Relaxed surfaces of Cu2In2Te3S (C2)

Miller indices refer to the conventional cell with roughly a = 13.6 Å, b = 6.1 Å, c = 6.1 Å, beta = 116.4°. A slab's termination, or an adsorbate's site, needn't be the most stable one. Unless it was free, the lattice is the bulk crystal's, which may come from another functional.

A (110) slab (6 Cu, 6 In, 3 S and 9 Te atoms), relaxed in r2SCAN+rVV10 with the first 11 atoms held:
24
Lattice="6.0396 0 0 -3.016 6.7323 0 0 0 29.7937" pbc="T T F"
Te 3.024 2.009 11.862
Cu 4.702 0.143 12.551
Te 0.243 4.784 13.024
Cu 1.345 2.581 13.768
S 0.004 0.815 14.255
In -1.589 5.572 14.968
Te 2.789 3.459 15.723
In 4.62 1.432 16.262
Te 0.008 6.055 17.243
Cu 1.686 4.189 17.931
Te 0.243 2.098 18.405
Te 2.981 0.778 7.228
Cu 4.629 2.353 8.068
Cu 0.894 5.652 8.658
S 0.094 3.573 8.993
In 1.582 1.505 9.491
Te 2.79 6.214 10.28
In -1.479 4.152 10.916
Cu -1.528 6.722 19.228
S 3.18 4.868 19.523
In 4.431 2.799 20.403
In 1.217 5.288 20.954
Te 2.723 0.803 21.339
Te 0.102 3.364 22.512

A (101) slab (10 Cu, 10 In, 5 S and 15 Te atoms), relaxed in r2SCAN+rVV10:
40
Lattice="6.0138 0 0 0 17.0543 0 0 0 23.315" pbc="T T F"
Te 4.165 0.179 7.117
Te 4.509 4.437 7.122
Te 4.419 8.416 7.169
S 4.288 12.965 7.341
Cu 5.425 2.201 7.872
In 5.484 15.07 7.967
Cu 5.684 6.428 8.132
In 5.296 10.869 8.1
Te 1.504 1.914 9.267
In 2.884 4.354 9.313
Cu 3.189 12.802 9.329
In 2.835 8.344 9.488
Cu 3.346 0.017 9.582
S 1.323 6.369 9.59
Te 1.692 14.96 9.599
Te 1.529 10.845 9.702
In 5.915 2.055 11.512
Cu 0.06 6.372 11.478
Te 4.423 12.691 11.598
S 4.38 0.023 11.657
Te 4.423 4.409 11.717
Te 4.651 8.55 11.657
Cu 0.06 10.728 11.836
In 5.915 15.046 11.803
Te 1.529 6.255 13.613
Cu 3.346 0.029 13.733
Te 1.692 2.14 13.716
S 1.323 10.731 13.724
In 2.835 8.756 13.827
Cu 3.189 4.298 13.986
In 2.884 12.746 14.002
Te 1.504 15.186 14.048
In 5.296 6.231 15.215
Cu 5.684 10.672 15.183
In 5.484 2.03 15.348
Cu 5.425 14.899 15.443
S 4.288 4.135 15.974
Te 4.419 8.684 16.146
Te 4.509 12.663 16.193
Te 4.165 16.921 16.198

A (110) slab (12 Cu, 12 In, 6 S and 18 Te atoms), relaxed in r2SCAN+rVV10 with the first 22 atoms held:
48
Lattice="7.377 0 0 -2.4385 11.0236 0 0 0 30.482" pbc="T T F"
Te 3.067 1.931 11.862
Te 5.536 7.443 11.862
Cu 0.677 1.162 12.551
Cu 3.146 6.674 12.551
Te -0.641 3.334 13.024
Te 1.828 8.846 13.024
Cu 4.274 3.229 13.768
Cu -0.633 8.741 13.768
S 3.211 5.175 14.255
S -1.696 10.687 14.255
In 0.827 4.684 14.968
In 3.296 10.195 14.968
Te 4.486 1.553 15.723
Te -0.422 7.064 15.723
In 1.887 0.71 16.262
In 4.357 6.222 16.262
Te 0.615 3.029 17.243
Te 3.085 8.541 17.243
Cu 5.603 2.26 17.931
Cu 0.695 7.772 17.931
Te 4.285 4.433 18.405
Te -0.623 9.944 18.405
Te 1.908 2.418 7.345
Te 4.397 7.745 7.345
Cu 2.718 0.267 8.122
Cu -0.207 2.442 8.748
Cu 2.342 7.886 8.674
S 5.683 4.067 8.911
S 0.743 9.418 9.052
In 3.298 3.493 9.476
In -1.785 8.928 9.456
Te 6.992 0.407 10.297
Te 2.062 5.914 10.32
In -0.581 5.132 10.851
In 1.941 10.676 10.911
Cu 4.312 9.774 19.146
Cu 1.808 4.247 19.225
S 5.644 0.681 19.547
S 0.766 6.242 19.576
In 5.772 5.865 20.311
In 3.258 0.259 20.439
In 6.839 2.292 21
Te 4.256 8.075 21.079
Te 2.144 2.707 21.289
In 1.64 6.854 22.074
Cu -1.147 8.954 22.152
Te 5.555 4.149 22.5
Te 1.025 9.777 22.776

A (11-1) slab (6 Cu, 6 In, 3 S and 9 Te atoms), relaxed in r2SCAN+rVV10 with the first 8 atoms held:
24
Lattice="7.377 0 0 -2.4564 6.9593 0 0 0 25.3027" pbc="T T F"
Te 5.567 2.635 11.432
In 3.038 6.803 11.456
Cu 0.651 3.277 11.822
Te 0.44 5.852 11.766
S 1.714 2.419 13.635
Cu 1.779 0.151 13.713
In 4.099 3.282 13.707
Te 4.31 6.09 13.871
Te 5.165 2.319 7.098
Te 0.599 6.081 7.121
In 0.035 3.502 7.909
Cu 5.27 0.002 8.09
Cu 4.421 3.558 9.243
S 4.226 5.867 9.403
In -0.789 6.829 9.422
Te 1.956 2.645 9.699
In 0.58 3.369 15.699
Te 0.707 6.153 15.705
Te 5.38 2.338 16.019
Cu 3.234 6.707 16.177
Cu 3.898 3.816 17.418
In 1.171 0.004 17.45
S 4.043 5.888 18.104
Te 1.732 2.65 18.156

A (20-1) slab (6 Cu, 6 In, 3 S and 9 Te atoms), relaxed in r2SCAN+rVV10 with the first 11 atoms held:
24
Lattice="6.0138 0 0 3.0069 6.7398 0 0 0 29.9877" pbc="T T F"
Te 7.368 5.305 12.022
Cu 6.01 3.174 12.568
S 1.221 1.355 13.155
Cu 3.003 6.275 13.743
Te 4.361 4.145 14.288
In 2.741 2.011 15.078
Te 4.561 0 15.854
In 5.748 4.729 16.631
Te 1.354 2.595 17.42
Cu 6.01 0.465 17.965
S 4.228 5.385 18.553
S 7.533 3.947 7.59
Cu 6.002 5.317 8.136
Te 1.267 0.165 8.826
Cu 6.256 2.621 8.763
In 2.681 4.719 9.625
Te 4.491 2.721 10.517
In 2.696 0.651 11.206
Cu 2.954 3.618 19.177
Te 4.238 1.378 19.622
In 5.734 5.896 20.554
In 6.243 1.752 21.436
Te 7.682 4.079 21.368
Te 4.344 6.494 22.867

A (001) slab (12 Cu, 12 In, 6 S and 18 Te atoms), relaxed in r2SCAN+rVV10:
48
Lattice="6.0138 0 0 0 13.4726 0 0 0 30.5414" pbc="T T F"
Te 4.332 0.386 6.939
Te 4.371 3.67 8.116
Te 1.203 10.731 8.066
Cu 5.733 1.587 8.606
Cu 2.882 9.266 9.013
In 2.86 12.87 8.982
In 5.188 5.859 9.665
S 1.322 1.182 10.026
S 4.443 8.253 10.047
In 2.796 3.159 10.39
In 5.994 10.242 10.517
Te 1.459 5.49 11.292
Te 4.298 12.251 11.378
Cu 3.076 7.472 11.699
Cu 5.951 0.692 11.753
Te 4.61 2.756 12.533
Te 1.633 9.432 12.627
Cu 0.118 4.701 13.381
Cu 3.056 11.41 13.49
Te 4.432 6.618 13.734
Te 1.366 13.345 13.741
In 2.799 2.11 14.581
In 5.767 8.891 14.656
S 1.269 4.031 15.229
S 4.276 10.817 15.312
In 2.76 5.958 15.886
In 5.805 12.738 15.961
Te 4.373 1.504 16.8
Te 1.425 8.23 16.808
Cu 0.049 3.438 17.052
Cu 3.125 10.147 17.16
Te 4.64 5.417 17.915
Te 1.603 12.093 18.008
Cu 2.944 0.684 18.789
Cu 0.069 7.376 18.842
Te 1.291 2.598 19.164
Te 4.466 9.359 19.25
In 2.987 4.606 20.024
In 5.803 11.689 20.152
S 4.329 0.194 20.515
S 1.436 6.596 20.495
In 2.181 8.989 20.876
Cu 5.889 5.583 21.529
In 5.867 1.978 21.56
Cu 2.726 13.261 21.936
Te 1.365 11.179 22.425
Te 4.21 4.117 22.475
Te 1.325 0.99 23.602

A (210) slab (10 Cu, 10 In, 5 S and 15 Te atoms), relaxed in r2SCAN+rVV10 with the first 8 atoms held:
40
Lattice="6.0396 0 0 0.0077 17.0233 0 0 0 23.1787" pbc="T T F"
In 1.604 11.863 11.426
S 0.004 1.276 11.454
Te 0.243 5.43 11.541
In 1.435 16.199 11.506
Cu 1.345 3.105 11.55
Te 5.812 13.956 11.555
Te 0.008 9.552 11.69
Cu 1.686 7.564 11.753
Te 5.723 1.218 7.03
Te 0.055 9.701 6.995
Te 5.869 13.572 7.156
S 5.954 5.465 7.29
Cu 0.814 7.421 7.746
In 1.021 15.9 7.747
In 1.081 3.395 7.923
Cu 1.294 11.682 8.017
In 4.559 9.86 9.238
Cu 4.452 13.727 9.313
In 4.539 5.637 9.359
Te 2.735 7.698 9.395
S 3.051 11.907 9.367
Te 3.254 16.055 9.371
Cu 4.835 1.135 9.497
Te 3.165 3.158 9.659
S 3.205 7.701 13.473
In 4.411 5.441 13.638
In 4.733 1.135 13.722
Te 2.795 3.21 13.663
Te 3.219 11.816 13.731
Cu 4.52 9.553 13.799
Te 3.03 15.916 13.796
Cu 4.78 13.928 13.927
In 1.154 7.714 14.822
In 0.851 12.212 15.132
Cu 0.967 16.015 15.276
Cu 0.963 3.289 15.363
S 5.869 14.229 15.887
Te 5.989 5.497 15.966
Te 5.846 9.781 16.039
Te 6.009 1.148 16.135

A (30-1) slab (10 Cu, 10 In, 5 S and 15 Te atoms), relaxed in r2SCAN+rVV10:
40
Lattice="6.0138 0 0 0 17.0652 0 0 0 23.216" pbc="T T F"
Te 4.45 4.051 7.077
Te 4.507 8.384 7.129
Te 4.392 13.017 7.069
S 4.275 17.033 7.329
Cu 3.366 1.908 7.854
In 3.182 10.685 7.86
Cu 3.306 15.142 7.873
In 3.075 6.148 8.009
Te 1.244 2.363 9.189
In 5.622 0.092 9.344
Cu 5.698 4.484 9.307
Cu 5.86 8.22 9.367
S 1.116 6.334 9.533
In 5.686 12.933 9.574
Te 1.48 15.028 9.586
Te 1.141 10.493 9.652
Te 4.284 8.637 11.38
Cu 2.94 10.858 11.485
In 2.597 2.15 11.578
Te 4.453 4.278 11.608
In 2.597 6.405 11.638
S 4.134 12.81 11.608
Cu 2.94 14.762 11.731
Te 4.284 16.984 11.836
Te 1.48 10.593 13.63
In 5.686 12.687 13.642
Te 1.141 15.128 13.564
S 1.116 2.221 13.683
Cu 5.86 0.336 13.849
Cu 5.698 4.071 13.909
In 5.622 8.464 13.872
Te 1.244 6.193 14.027
In 3.075 2.407 15.207
Cu 3.306 10.478 15.343
Cu 3.366 6.647 15.363
In 3.182 14.936 15.356
S 4.275 8.588 15.887
Te 4.507 0.172 16.087
Te 4.45 4.505 16.139
Te 4.392 12.604 16.147
